Relaxed point defects in ZnTe (P63mc)

Each is one defect in a periodic cell, named by the atoms that it adds and removes. Nearby atoms may have rearranged, and its site needn't be the most stable one. Unless it was free, the lattice is the bulk crystal's, which may come from another functional.

One interstitial Co atom (CoTe24Zn24, charge -1, atomic moments summing to 1.8 μB), loosely relaxed in r2SCAN+rVV10:
49
Lattice="8.5763 0 -7.0635 -4.2882 7.4273 -7.0635 4.2882 7.4273 7.0635" pbc="T T T"
Zn 2.111 8.581 -10.535
Zn 6.452 8.648 -10.463
Te 4.183 4.905 -7.863
Te 2.132 8.636 -7.907
Te 6.35 8.591 -7.871
Zn 8.406 2.27 -7.102
Zn 4.223 9.996 -7.08
Zn 6.374 6.091 -7.024
Zn 2.018 6.154 -7.023
Zn 8.509 9.851 -7.037
Zn 7.822 14.415 -6.444
Co -3.098 8.109 -5.644
Te 4.274 2.446 -4.402
Te 8.503 2.518 -4.35
Te 2.136 6.181 -4.384
Te 6.446 6.156 -4.385
Te -0.011 9.863 -4.424
Te 4.261 9.896 -4.408
Te 8.519 9.902 -4.41
Te 6.356 13.562 -4.371
Te -2.171 6.081 -4.306
Zn 10.672 8.658 -3.562
Zn 0.046 4.916 -3.455
Zn 4.293 4.925 -3.522
Zn 6.394 8.643 -3.512
Zn 2.146 8.664 -3.489
Zn 4.213 12.35 -3.455
Zn 8.467 12.362 -3.421
Zn 8.596 4.988 -3.343
Te 2.211 1.31 -0.962
Te 10.517 8.573 -0.96
Te -0.194 12.25 -0.968
Te 4.258 4.964 -0.887
Te 2.069 8.605 -0.863
Te 6.319 8.635 -0.875
Te -0.068 4.837 -0.832
Te 8.701 5.029 -0.771
Te 4.122 12.383 -0.811
Zn 6.472 6.111 -0.052
Zn 4.33 2.508 -0.005
Zn 2.064 6.117 0.007
Zn 8.47 9.844 0.023
Zn 4.194 9.885 0.016
Zn 1.849 13.595 -0.021
Te 6.392 6.148 2.613
Te 2.117 6.173 2.626
Te 4.247 9.896 2.65
Zn 6.391 8.629 3.442
Zn 4.263 4.922 3.504

One interstitial Co atom (CoTe24Zn24, atomic moments summing to 1.1 μB), loosely relaxed in r2SCAN+rVV10:
49
Lattice="8.5763 0 -7.0635 -4.2882 7.4273 -7.0635 4.2882 7.4273 7.0635" pbc="T T T"
Zn 4.278 4.977 -10.557
Zn 2.166 8.63 -10.537
Zn 6.454 8.64 -10.268
Te 4.215 4.912 -7.926
Te 2.002 8.66 -7.894
Te 6.342 8.622 -7.744
Zn 6.365 6.086 -6.993
Zn 2.075 6.172 -7.043
Zn 4.136 9.874 -6.969
Zn 8.532 9.884 -6.976
Co -2.107 8.632 -5.582
Te 4.345 2.496 -4.43
Te 8.609 2.463 -4.368
Te -2.141 6.195 -4.371
Te 2.147 6.173 -4.404
Te 6.424 6.182 -4.362
Te -0.033 9.907 -4.359
Te 8.575 9.91 -4.351
Te 6.415 13.607 -4.398
Te 4.234 9.9 -4.337
Zn 0.021 4.954 -3.5
Zn 4.281 4.953 -3.473
Zn 8.584 4.953 -3.489
Zn 2.095 8.623 -3.474
Zn 6.415 8.673 -3.495
Zn 10.731 8.668 -3.474
Zn 4.283 12.388 -3.472
Te 2.022 1.125 -1.093
Te -0.064 4.888 -0.857
Te 8.52 4.9 -0.856
Te 6.361 8.609 -0.855
Te 4.203 4.876 -0.846
Te 2.065 8.613 -0.844
Te 10.707 8.651 -0.842
Te -0.067 12.337 -0.848
Te 4.211 12.36 -0.84
Zn 2.073 6.128 0.028
Zn 6.354 6.114 0.015
Zn 10.655 6.166 0.022
Zn 8.525 9.844 -0.006
Zn 4.21 9.868 0.008
Zn 0.043 2.417 0.07
Zn 4.043 2.393 0.059
Zn 2.063 13.612 0.051
Te 6.422 6.156 2.644
Te 4.262 9.917 2.64
Te 2.126 6.206 2.672
Zn 6.459 8.68 3.309
Zn 4.258 4.973 3.57

One interstitial Co atom (CoTe24Zn24, charge +2, atomic moments summing to 2.7 μB), loosely relaxed in r2SCAN+rVV10:
49
Lattice="8.5763 0 -7.0635 -4.2882 7.4273 -7.0635 4.2882 7.4273 7.0635" pbc="T T T"
Zn 2.121 8.589 -10.574
Zn 4.212 4.968 -10.539
Zn 6.412 8.652 -10.164
Te 4.236 4.915 -7.92
Te 2.088 8.615 -7.931
Te 6.355 8.626 -7.674
Zn 8.48 2.461 -7.082
Zn 2.105 6.148 -7.022
Zn 6.367 6.077 -6.965
Zn 8.56 9.893 -6.967
Zn 6.346 13.577 -7.041
Zn 4.151 9.894 -6.948
Co -2.105 8.655 -5.519
Te 4.326 2.488 -4.416
Te 8.603 2.453 -4.382
Te -2.16 6.216 -4.385
Te 2.16 6.176 -4.392
Te -0.042 9.877 -4.374
Te 8.571 9.926 -4.351
Te 6.385 13.586 -4.413
Te 6.434 6.168 -4.346
Te 4.251 9.906 -4.333
Zn 4.294 4.944 -3.471
Zn 0.043 4.953 -3.515
Zn 8.603 4.985 -3.47
Zn 2.155 8.616 -3.474
Zn 6.423 8.666 -3.482
Zn 10.705 8.674 -3.473
Zn 4.265 12.377 -3.468
Te 2.051 1.183 -1.016
Te -0.071 4.925 -0.875
Te 8.513 4.894 -0.854
Te 2.06 8.62 -0.854
Te 6.357 8.621 -0.85
Te -0.085 12.337 -0.86
Te 4.213 4.907 -0.838
Te 10.657 8.623 -0.844
Te 4.245 12.35 -0.836
Zn 4.241 2.429 -0.044
Zn 2.068 6.143 0.029
Zn 6.373 6.141 0.012
Zn 4.209 9.857 0.003
Zn 8.502 9.855 -0.001
Zn 2.077 13.526 -0.035
Te 6.403 6.129 2.653
Te 2.123 6.218 2.664
Te 4.238 9.918 2.652
Zn 6.43 8.655 3.244
Zn 4.233 4.983 3.568

One interstitial Fe atom (FeTe24Zn24, charge +2, atomic moments summing to 3.6 μB), relaxed in r2SCAN+rVV10:
49
Lattice="8.5763 0 -7.0635 -4.2882 7.4273 -7.0635 4.2882 7.4273 7.0635" pbc="T T T"
Zn 2.123 8.584 -10.562
Zn 4.25 4.951 -10.51
Zn 6.395 8.659 -10.146
Te 4.271 4.929 -7.9
Te 2.145 8.619 -7.934
Te 6.416 8.628 -7.664
Zn 8.51 2.471 -7.064
Zn 2.13 6.163 -7.016
Zn 4.21 9.896 -6.965
Zn 8.621 9.907 -6.953
Zn 6.411 13.574 -7.04
Zn 6.41 6.077 -6.947
Fe -2.096 8.641 -5.506
Te 4.342 2.472 -4.42
Te 8.578 2.483 -4.382
Te -2.125 6.187 -4.393
Te 2.207 6.159 -4.397
Te -0.005 9.884 -4.398
Te 6.445 13.587 -4.413
Te 6.466 6.169 -4.339
Te 4.281 9.894 -4.347
Te 8.613 9.92 -4.345
Zn 0.109 4.921 -3.51
Zn 4.343 4.922 -3.469
Zn 2.195 8.589 -3.47
Zn 6.459 8.663 -3.486
Zn 10.744 8.664 -3.48
Zn 4.321 12.369 -3.487
Zn 8.626 5.004 -3.44
Te 2.123 1.2 -1.033
Te -0.025 4.933 -0.878
Te 2.11 8.639 -0.859
Te 6.411 8.622 -0.854
Te 10.704 8.617 -0.855
Te -0.025 12.342 -0.862
Te 4.3 12.346 -0.859
Te 4.252 4.927 -0.848
Te 8.562 4.907 -0.836
Zn 4.322 2.457 -0.06
Zn 6.413 6.144 0.017
Zn 2.11 6.169 0.023
Zn 4.267 9.864 0
Zn 8.556 9.865 0.001
Zn 2.145 13.524 -0.049
Te 4.269 9.906 2.639
Te 6.443 6.111 2.651
Te 2.146 6.209 2.655
Zn 6.447 8.634 3.245
Zn 4.257 4.994 3.57

One interstitial Fe atom (FeTe24Zn24, charge +4, atomic moments summing to 3.7 μB), relaxed in r2SCAN+rVV10:
49
Lattice="8.5763 0 -7.0635 -4.2882 7.4273 -7.0635 4.2882 7.4273 7.0635" pbc="T T T"
Fe 4.458 7.514 -10.202
Te 6.353 8.581 -7.967
Te 4.281 4.935 -7.916
Te 2.176 8.643 -7.932
Zn 6.484 13.639 -7.052
Zn 6.462 6.113 -6.99
Zn 2.131 6.176 -7.001
Zn 4.289 9.93 -6.991
Te 4.253 2.513 -4.427
Te 8.6 2.477 -4.413
Te -2.137 6.18 -4.424
Te 2.161 6.194 -4.393
Te 6.469 6.166 -4.384
Te 8.579 9.817 -4.448
Te 0.157 9.947 -4.449
Te 4.352 9.917 -4.383
Te 6.508 13.637 -4.378
Zn 2.137 1.229 -3.497
Zn 6.305 1.306 -3.488
Zn 0.071 4.907 -3.453
Zn 4.304 4.968 -3.484
Zn 2.233 8.642 -3.47
Zn 6.438 8.623 -3.465
Zn -1.901 8.772 -3.543
Zn 8.586 12.188 -3.466
Zn 0.037 12.404 -3.516
Zn 8.616 5.012 -3.406
Zn 4.286 12.359 -3.427
Te 2.152 1.219 -0.869
Te 4.308 4.938 -0.872
Te 2.139 8.625 -0.865
Te 6.402 8.639 -0.856
Te 10.692 8.658 -0.886
Te -0.029 12.336 -0.89
Te 0.01 4.911 -0.843
Te 8.6 4.957 -0.809
Te 4.285 12.362 -0.819
Zn 2.115 13.591 -0.066
Zn -0.003 2.42 -0.036
Zn 4.295 2.474 -0.018
Zn 2.174 6.162 0.022
Zn 0.009 9.872 -0.02
Zn 4.279 9.884 0.04
Zn 8.553 9.856 0.012
Zn 6.442 6.183 0.058
Te 2.171 6.158 2.647
Te 6.486 6.203 2.677
Te 4.286 9.899 2.667
Zn 2.166 8.614 3.549

One interstitial Fe atom (FeTe24Zn24, atomic moments summing to 2 μB), loosely relaxed in r2SCAN+rVV10:
49
Lattice="8.5763 0 -7.0635 -4.2882 7.4273 -7.0635 4.2882 7.4273 7.0635" pbc="T T T"
Zn 4.292 4.983 -10.547
Zn 2.158 8.629 -10.529
Zn 6.461 8.682 -10.319
Te 4.236 4.93 -7.917
Te 2.058 8.659 -7.891
Te 6.381 8.644 -7.782
Zn 8.585 2.424 -6.996
Zn 6.38 6.123 -6.992
Zn -2.179 6.237 -6.998
Zn 2.098 6.178 -7.025
Zn -0.158 9.815 -7.009
Zn 4.193 9.888 -6.987
Zn 8.561 9.898 -6.981
Zn 6.404 13.594 -7.041
Fe -2.128 8.668 -5.68
Te 4.352 2.507 -4.424
Te 8.574 2.478 -4.362
Te -2.121 6.192 -4.36
Te 2.162 6.182 -4.391
Te 6.44 6.188 -4.36
Te 0.018 9.913 -4.356
Te 4.276 9.908 -4.355
Te 8.592 9.918 -4.353
Te 6.43 13.61 -4.397
Zn 0.042 4.961 -3.48
Zn 4.297 4.962 -3.469
Zn 8.599 4.966 -3.477
Zn 2.147 8.639 -3.477
Zn 6.44 8.674 -3.498
Zn 10.743 8.672 -3.48
Zn -0.024 12.393 -3.474
Zn 4.3 12.389 -3.476
Te 2.037 1.182 -1.145
Te 6.387 8.625 -0.857
Te -0.051 4.907 -0.839
Te 4.226 4.877 -0.84
Te 8.547 4.92 -0.849
Te 2.095 8.628 -0.846
Te 10.702 8.651 -0.846
Te -0.015 12.361 -0.829
Te 4.232 12.381 -0.842
Zn 2.099 6.146 0.031
Zn 6.373 6.127 0.005
Zn 4.24 9.89 -0.004
Zn 8.543 9.87 0.008
Te 6.426 6.14 2.636
Te 4.265 9.934 2.63
Te 2.142 6.206 2.675
Zn 6.459 8.672 3.228

One interstitial Fe atom (FeTe24Zn24, charge -2, atomic moments summing to 2.1 μB), relaxed in r2SCAN+rVV10:
49
Lattice="8.5763 0 -7.0635 -4.2882 7.4273 -7.0635 4.2882 7.4273 7.0635" pbc="T T T"
Zn 4.423 5.079 -10.566
Zn 2.29 8.701 -10.525
Zn 6.434 8.64 -10.307
Te 4.235 4.991 -7.933
Te 2.053 8.64 -7.885
Te 6.391 8.608 -7.761
Zn 1.991 6.114 -7.061
Zn 6.493 6.066 -7.047
Zn -0.219 9.78 -7.044
Zn 4.186 9.847 -6.993
Zn 8.578 9.863 -7.001
Zn 8.482 1.46 -6.698
Zn -3.375 6.69 -6.517
Fe -2.149 8.682 -5.66
Te 4.487 2.555 -4.511
Te 2.207 6.193 -4.392
Te 6.479 6.264 -4.385
Te 0.025 9.901 -4.367
Te 4.308 9.962 -4.356
Te 8.639 9.982 -4.381
Te 6.503 13.66 -4.425
Te 8.663 2.622 -4.306
Te -1.922 6.168 -4.325
Zn 4.359 4.984 -3.491
Zn 8.62 5.079 -3.45
Zn 2.17 8.666 -3.478
Zn 6.482 8.733 -3.5
Zn 4.394 12.439 -3.386
Zn 0.158 4.914 -3.32
Te 2.16 1.126 -1.251
Te 10.599 8.584 -0.991
Te 4.22 4.878 -0.859
Te 6.398 8.654 -0.866
Te -0.143 12.271 -0.944
Te 8.458 4.893 -0.844
Te 2.13 8.608 -0.84
Te 4.075 12.457 -0.817
Te -0.032 4.679 -0.743
Zn 8.565 9.933 -0.06
Zn 4.272 10.003 -0.077
Zn 2.02 6.084 -0.022
Zn 10.606 6.126 -0.015
Zn 6.326 6.159 0.015
Te 2.196 6.229 2.632
Te 6.511 6.19 2.617
Te 4.374 9.959 2.571
Zn 6.59 8.756 3.246
Zn 4.35 4.979 3.488
Zn 2.257 8.714 3.456

One interstitial Fe atom (FeTe24Zn24, charge -4, atomic moments summing to 2 μB), loosely relaxed in r2SCAN+rVV10:
49
Lattice="8.5763 0 -7.0635 -4.2882 7.4273 -7.0635 4.2882 7.4273 7.0635" pbc="T T T"
Fe 4.122 7.518 -11.869
Zn 4.318 5.444 -10.599
Zn 2.546 8.46 -10.337
Zn 5.077 7.841 -9.773
Te 4.274 4.94 -7.95
Te 2.109 8.655 -7.791
Te 6.424 8.653 -7.761
Zn 2.077 6.092 -7.053
Zn 4.338 2.492 -7.025
Zn 6.486 6.122 -7.041
Zn -0.034 9.915 -6.965
Zn 4.253 9.953 -6.976
Zn 8.562 1.512 -6.884
Zn 7.27 14.016 -6.8
Zn -3.039 6.638 -6.682
Te 8.99 2.718 -4.627
Te -1.648 6.517 -4.497
Te 6.082 13.52 -4.494
Te 4.604 2.482 -4.411
Te 2.222 6.159 -4.39
Te 6.489 6.285 -4.384
Te -0.043 9.914 -4.388
Te 8.665 10.189 -4.447
Te 4.295 9.91 -4.332
Zn 2.357 1.31 -3.703
Zn 2.096 8.702 -3.584
Zn 6.576 8.811 -3.554
Zn 0.041 4.897 -3.458
Zn 4.372 4.951 -3.545
Zn 8.505 4.921 -3.4
Zn 4.09 12.316 -3.309
Te 0.028 12.238 -1.153
Te 2.284 1.253 -1.117
Te 10.583 8.645 -1.139
Te -0.048 4.775 -0.872
Te 4.287 4.943 -0.896
Te 2.152 8.6 -0.921
Te 6.469 8.674 -0.9
Te 8.682 4.956 -0.836
Te 4.121 12.419 -0.748
Zn 2.033 6.097 -0.071
Zn 6.501 6.123 -0.084
Zn 4.297 9.927 -0.084
Zn 0.073 9.918 -0.005
Te 2.084 6.238 2.57
Te 6.438 6.235 2.55
Te 4.407 9.892 2.561
Zn 4.292 4.977 3.282
Zn 2.174 8.726 3.319

One interstitial Fe atom (FeTe24Zn24, charge -3, atomic moments summing to 2.8 μB), loosely relaxed in r2SCAN+rVV10:
49
Lattice="8.5763 0 -7.0635 -4.2882 7.4273 -7.0635 4.2882 7.4273 7.0635" pbc="T T T"
Zn 4.372 5.065 -10.557
Zn 2.142 8.644 -10.357
Zn 6.556 8.6 -10.371
Te -1.142 7.992 -8.247
Te 4.243 4.952 -7.919
Te 2.147 8.732 -7.767
Te 6.539 8.656 -7.812
Zn 2.037 6.211 -7.104
Zn 6.404 6.157 -7.044
Zn -3.55 7.171 -7.012
Zn 4.332 9.818 -7.031
Zn 6.427 13.645 -7.01
Fe -2.192 8.68 -5.752
Te -2.073 6.162 -4.506
Te 0.058 9.817 -4.542
Te 4.33 2.442 -4.445
Te 2.169 6.173 -4.415
Te 6.483 6.179 -4.391
Te 4.341 9.887 -4.363
Te 6.434 13.634 -4.358
Te 8.63 9.939 -4.345
Te 8.539 2.476 -4.197
Zn 4.314 4.919 -3.572
Zn -0.014 12.235 -3.581
Zn 0.01 4.958 -3.502
Zn 2.151 8.646 -3.499
Zn 6.478 8.651 -3.484
Zn 2.178 1.198 -3.434
Zn 8.622 4.94 -3.432
Zn 4.336 12.345 -3.331
Te -0.094 4.888 -0.869
Te 4.25 4.966 -0.949
Te 10.722 8.696 -0.887
Te -0.094 12.304 -0.944
Te 8.596 4.918 -0.807
Te 6.491 8.499 -0.845
Te 2.213 8.666 -0.842
Te 4.232 12.24 -0.745
Zn 2.699 3.066 -0.082
Zn 2.057 6.167 -0.06
Zn 8.579 9.887 -0.005
Zn 0.243 2.311 0.147
Zn 6.428 6.026 0.102
Zn 4.445 9.828 0.055
Zn 0.107 9.9 0.099
Te 2.158 6.147 2.609
Te 6.443 6.103 2.687
Te 4.346 9.852 2.72
Zn 2.175 8.604 3.559

One interstitial Fe atom (FeTe24Zn24, charge -1, atomic moments summing to 1.5 μB), loosely relaxed in r2SCAN+rVV10:
49
Lattice="8.5763 0 -7.0635 -4.2882 7.4273 -7.0635 4.2882 7.4273 7.0635" pbc="T T T"
Zn 4.301 4.996 -10.557
Zn 2.167 8.639 -10.504
Zn 6.456 8.696 -10.32
Te 4.211 4.963 -7.919
Te 1.985 8.691 -7.872
Te 6.359 8.635 -7.772
Zn 6.403 6.106 -7.014
Zn 2.036 6.196 -7.028
Zn 4.152 9.87 -6.976
Zn 8.533 9.887 -6.971
Zn 6.397 13.603 -7.047
Zn -2.297 6.266 -6.934
Fe -2.033 8.57 -5.733
Te 4.393 2.533 -4.469
Te 2.167 6.187 -4.386
Te 6.465 6.202 -4.377
Te -0.01 9.881 -4.364
Te 6.433 13.621 -4.4
Te 8.603 2.451 -4.327
Te -2.09 6.211 -4.284
Te 4.259 9.913 -4.337
Te 8.613 9.917 -4.342
Zn 8.611 4.944 -3.49
Zn 4.32 4.976 -3.499
Zn 2.109 8.647 -3.455
Zn 6.444 8.684 -3.504
Zn 0.005 12.363 -3.482
Zn 4.296 12.406 -3.469
Zn 0.06 4.965 -3.421
Te 2.014 1.065 -1.254
Te 4.229 4.907 -0.874
Te 8.545 4.913 -0.852
Te 6.402 8.639 -0.859
Te -0.026 4.844 -0.79
Te 2.088 8.628 -0.826
Te 10.758 8.661 -0.838
Te -0.045 12.333 -0.836
Te 4.166 12.402 -0.836
Zn 3.956 2.441 0.012
Zn 2.097 6.142 0.035
Zn 6.382 6.131 0.004
Zn 4.239 9.916 -0.024
Zn 8.586 9.889 -0.032
Zn 0.177 2.331 0.131
Te 6.435 6.181 2.627
Te 4.26 9.961 2.612
Te 2.164 6.19 2.677
Zn 6.483 8.753 3.201
Zn 2.197 8.647 3.6

One interstitial Fe atom (FeTe24Zn24, charge +1, atomic moments summing to 2.9 μB), loosely relaxed in r2SCAN+rVV10:
49
Lattice="8.5763 0 -7.0635 -4.2882 7.4273 -7.0635 4.2882 7.4273 7.0635" pbc="T T T"
Zn 2.141 8.594 -10.556
Zn 4.304 4.96 -10.536
Zn 6.45 8.669 -10.209
Te 4.265 4.929 -7.911
Te 2.117 8.623 -7.925
Te 6.411 8.619 -7.711
Zn 8.527 2.435 -7.042
Zn 6.416 6.076 -6.966
Zn 2.119 6.162 -7.011
Zn -0.008 9.863 -7.042
Zn 4.21 9.884 -6.98
Zn 8.6 9.897 -6.967
Zn 6.414 13.568 -7.036
Fe -2.111 8.696 -5.53
Te 4.353 2.484 -4.428
Te 8.559 2.464 -4.381
Te -2.127 6.195 -4.402
Te 2.188 6.167 -4.384
Te 6.459 6.175 -4.351
Te 0.079 9.906 -4.376
Te 4.298 9.896 -4.354
Te 8.617 9.912 -4.354
Te 6.456 13.583 -4.405
Zn 4.328 4.93 -3.475
Zn 0.046 4.96 -3.509
Zn 8.612 4.967 -3.476
Zn 6.468 8.664 -3.493
Zn 4.319 12.377 -3.488
Zn 2.203 8.608 -3.443
Te 2.107 1.18 -1.041
Te -0.023 4.905 -0.867
Te 8.56 4.904 -0.853
Te 6.412 8.615 -0.856
Te 10.703 8.612 -0.861
Te -0.03 12.332 -0.869
Te 4.277 12.349 -0.856
Te 4.244 4.9 -0.848
Te 2.119 8.626 -0.831
Zn 2.106 6.148 0.033
Zn 6.399 6.128 0.014
Zn 4.272 9.864 0.013
Zn 8.558 9.865 -0.002
Zn 2.114 13.543 -0.007
Te 4.278 9.924 2.649
Te 6.446 6.149 2.652
Te 2.149 6.194 2.665
Zn 6.462 8.675 3.293
Zn 4.276 4.981 3.563
Zn 2.175 8.659 3.575

One interstitial Fe atom (FeTe24Zn24, charge +3, atomic moments summing to 4.4 μB), relaxed in r2SCAN+rVV10:
49
Lattice="8.5763 0 -7.0635 -4.2882 7.4273 -7.0635 4.2882 7.4273 7.0635" pbc="T T T"
Zn 2.107 8.581 -10.569
Zn 6.448 8.647 -10.104
Te 4.274 4.932 -7.91
Te 2.142 8.623 -7.943
Te 6.414 8.628 -7.633
Zn 8.491 2.47 -7.108
Zn 2.139 6.166 -7.021
Zn 4.204 9.903 -6.961
Zn 6.416 13.568 -7.041
Zn 6.405 6.077 -6.944
Zn 8.623 9.898 -6.939
Fe -2.122 8.642 -5.49
Te 8.632 2.448 -4.389
Te 4.357 2.496 -4.429
Te -2.128 6.208 -4.404
Te 2.2 6.171 -4.398
Te -0.011 9.866 -4.405
Te 6.441 13.586 -4.414
Te 6.462 6.162 -4.34
Te 4.276 9.899 -4.346
Te 8.612 9.907 -4.337
Zn 0.113 4.923 -3.504
Zn 4.333 4.935 -3.468
Zn 2.205 8.59 -3.451
Zn 6.446 8.657 -3.48
Zn 10.748 8.656 -3.48
Zn 4.318 12.362 -3.472
Zn 8.51 12.352 -3.453
Zn 8.626 5.019 -3.443
Te 2.116 1.208 -1.007
Te -0.028 4.935 -0.872
Te 6.405 8.629 -0.852
Te 10.696 8.609 -0.854
Te -0.034 12.326 -0.868
Te 4.252 4.938 -0.844
Te 8.57 4.904 -0.846
Te 2.11 8.639 -0.848
Te 4.3 12.355 -0.846
Zn 4.325 2.472 -0.075
Zn 2.127 13.514 -0.072
Zn 6.424 6.15 0.003
Zn 2.108 6.171 0.025
Zn 4.265 9.869 0.001
Zn 8.552 9.866 -0.011
Te 6.447 6.109 2.649
Te 2.149 6.204 2.655
Te 4.276 9.908 2.651
Zn 6.473 8.641 3.207
Zn 4.256 5.004 3.57

One interstitial Ni atom (NiTe24Zn24, charge +2, atomic moments summing to 1.6 μB), loosely relaxed in r2SCAN+rVV10:
49
Lattice="8.5763 0 -7.0635 -4.2882 7.4273 -7.0635 4.2882 7.4273 7.0635" pbc="T T T"
Zn 4.285 4.976 -10.488
Zn 2.149 8.678 -10.49
Zn 6.423 8.681 -10.49
Te 4.25 4.963 -7.863
Te 2.099 8.655 -7.863
Te 6.383 8.687 -7.857
Zn 2.097 6.185 -6.95
Zn 6.389 6.204 -6.96
Zn 4.237 9.91 -6.957
Zn 4.181 2.523 -6.909
Zn 8.556 2.552 -6.914
Zn -2.13 6.161 -6.907
Zn 8.55 9.815 -6.908
Zn 0.044 9.949 -6.904
Zn 6.35 13.567 -6.925
Te 4.296 2.489 -4.31
Te 8.568 2.491 -4.315
Te -2.143 6.208 -4.303
Te 2.137 6.199 -4.328
Te 6.429 6.209 -4.337
Te -0.006 9.904 -4.307
Te 4.282 9.931 -4.333
Te 8.573 9.931 -4.309
Te 6.43 13.641 -4.316
Zn 4.292 4.973 -3.464
Zn 8.57 4.98 -3.455
Zn 2.162 8.673 -3.451
Zn 6.417 8.678 -3.469
Zn 4.278 12.396 -3.454
Zn 0.012 4.944 -3.448
Te 2.125 1.256 -0.864
Te 10.655 8.685 -0.859
Te -0.041 12.363 -0.868
Te 4.247 4.938 -0.828
Te 8.539 4.948 -0.824
Te -0.051 4.956 -0.813
Te 2.12 8.671 -0.819
Te 6.418 8.653 -0.832
Te 4.246 12.388 -0.818
Zn 2.113 6.187 0.061
Zn 6.396 6.186 0.067
Zn 4.281 9.899 0.052
Te 2.133 6.188 2.697
Te 6.441 6.199 2.691
Te 4.288 9.921 2.691
Zn 4.3 4.974 3.528
Zn 2.163 8.659 3.533
Zn 6.423 8.663 3.534
Ni 4.24 7.434 6.678

One interstitial Ni atom (NiTe24Zn24, charge +4, atomic moments summing to 3.1 μB), loosely relaxed in r2SCAN+rVV10:
49
Lattice="8.5763 0 -7.0635 -4.2882 7.4273 -7.0635 4.2882 7.4273 7.0635" pbc="T T T"
Zn 4.317 4.954 -10.522
Zn 2.141 8.652 -10.514
Zn 6.429 8.677 -10.516
Te 4.298 4.943 -7.886
Te 2.103 8.649 -7.884
Te 6.415 8.666 -7.883
Zn -1.995 6.106 -6.95
Zn 2.159 6.192 -6.976
Zn 6.429 6.194 -6.966
Zn 4.266 9.866 -6.996
Zn 4.186 2.515 -6.909
Zn 8.576 2.642 -6.945
Zn 8.57 9.816 -6.92
Zn 0.063 9.952 -6.915
Zn 6.283 13.524 -6.948
Te 4.306 9.911 -4.36
Te 4.305 2.484 -4.316
Te 8.578 2.477 -4.336
Te -2.125 6.207 -4.344
Te 2.149 6.201 -4.348
Te 6.449 6.193 -4.344
Te 0.002 9.908 -4.313
Te 8.575 9.915 -4.32
Te 6.461 13.62 -4.347
Zn 0.015 4.931 -3.468
Zn 4.3 4.966 -3.472
Zn 8.595 4.957 -3.481
Zn 6.428 8.648 -3.462
Zn 2.168 8.675 -3.476
Zn 4.293 12.374 -3.489
Te 2.11 1.226 -0.872
Te 10.723 8.659 -0.855
Te 4.341 12.345 -0.856
Te 0.008 12.38 -0.87
Te 4.25 4.944 -0.832
Te 8.515 4.905 -0.845
Te -0.006 5.017 -0.839
Te 6.438 8.632 -0.829
Te 2.146 8.702 -0.833
Zn 2.156 6.233 0.068
Zn 6.407 6.168 0.062
Zn 4.323 9.882 0.074
Te 2.155 6.186 2.694
Te 6.464 6.205 2.696
Te 4.272 9.916 2.695
Zn 4.32 4.97 3.523
Zn 2.142 8.641 3.529
Zn 6.414 8.676 3.513
Ni 4.274 7.414 7.002

One interstitial Ni atom (NiTe24Zn24), relaxed in r2SCAN+rVV10:
49
Lattice="8.5763 0 -7.0635 -4.2882 7.4273 -7.0635 4.2882 7.4273 7.0635" pbc="T T T"
Zn 4.25 4.953 -10.503
Zn 2.134 8.636 -10.52
Zn 6.508 8.701 -10.461
Te 4.238 4.941 -7.88
Te 2.128 8.641 -7.89
Te 6.412 8.633 -7.875
Zn 8.59 2.376 -7.018
Zn 6.426 6.131 -7.027
Zn -2.232 6.226 -7.017
Zn 2.081 6.169 -6.986
Zn 0.005 9.912 -7.014
Zn 4.26 9.889 -7.018
Zn 8.553 9.888 -7.007
Zn 6.403 13.6 -7.043
Ni -2.78 8.292 -5.682
Te 4.307 2.49 -4.388
Te 2.164 6.203 -4.364
Te 6.463 6.186 -4.386
Te 0.044 9.926 -4.38
Te 4.305 9.922 -4.374
Te 8.587 9.915 -4.374
Te 6.431 13.62 -4.395
Te 8.55 2.452 -4.345
Te -2.183 6.172 -4.342
Zn 0.033 4.981 -3.491
Zn 4.317 4.963 -3.491
Zn 8.63 4.964 -3.504
Zn 2.17 8.682 -3.476
Zn 6.451 8.666 -3.499
Zn 10.729 8.667 -3.496
Zn 0.02 12.394 -3.503
Zn 4.311 12.395 -3.466
Te 2.222 1.268 -0.985
Te 8.55 4.933 -0.866
Te 4.276 4.952 -0.856
Te 2.107 8.639 -0.85
Te 10.695 8.647 -0.864
Te 6.401 8.656 -0.859
Te -0.037 12.356 -0.867
Te -0.021 4.877 -0.847
Te 4.216 12.389 -0.828
Zn 2.108 6.153 0.019
Zn 6.412 6.182 0.036
Zn 4.247 9.893 0.012
Zn 8.549 9.882 0.033
Te 4.259 9.94 2.648
Te 2.17 6.201 2.657
Te 6.451 6.182 2.664
Zn 6.408 8.682 3.404

One interstitial Ni atom (NiTe24Zn24, charge -2), relaxed in r2SCAN+rVV10:
49
Lattice="8.5763 0 -7.0635 -4.2882 7.4273 -7.0635 4.2882 7.4273 7.0635" pbc="T T T"
Ni 4.18 7.479 -11.843
Zn 2.299 8.6 -10.575
Zn 6.375 8.628 -10.551
Zn 4.318 5.133 -10.545
Te 4.266 4.974 -7.917
Te 2.157 8.632 -7.938
Te 6.381 8.631 -7.912
Zn 2.042 6.11 -7.093
Zn 6.503 6.135 -7.087
Zn 8.542 9.847 -7.06
Zn 0.033 9.891 -7.087
Zn 4.237 9.98 -7.092
Zn 8.545 1.537 -6.744
Zn -3.053 6.679 -6.691
Zn 7.226 14.075 -6.745
Te -0.021 9.87 -4.452
Te 4.42 2.47 -4.449
Te 8.647 2.64 -4.363
Te 2.181 6.167 -4.42
Te 6.479 6.245 -4.418
Te 4.277 9.911 -4.412
Te 8.59 10.024 -4.439
Te 6.307 13.517 -4.354
Te -1.992 6.154 -4.347
Zn 4.357 4.953 -3.545
Zn 2.135 8.653 -3.528
Zn 6.474 8.727 -3.534
Zn 0.14 4.887 -3.351
Zn 8.592 5.113 -3.339
Zn 4.172 12.297 -3.306
Te 10.586 8.707 -1.065
Te 2.244 1.272 -1.038
Te -0.031 12.234 -1.048
Te 4.29 4.947 -0.902
Te 2.125 8.62 -0.894
Te 6.402 8.645 -0.9
Te -0.023 4.741 -0.785
Te 8.716 5.032 -0.78
Te 4.093 12.427 -0.744
Zn 2.046 6.114 -0.071
Zn 6.487 6.122 -0.055
Zn 4.28 9.941 -0.065
Zn 8.527 9.921 -0.014
Te 2.139 6.227 2.579
Te 6.455 6.168 2.595
Te 4.365 9.916 2.586
Zn 4.281 4.957 3.416
Zn 2.178 8.724 3.389
Zn 6.516 8.668 3.423
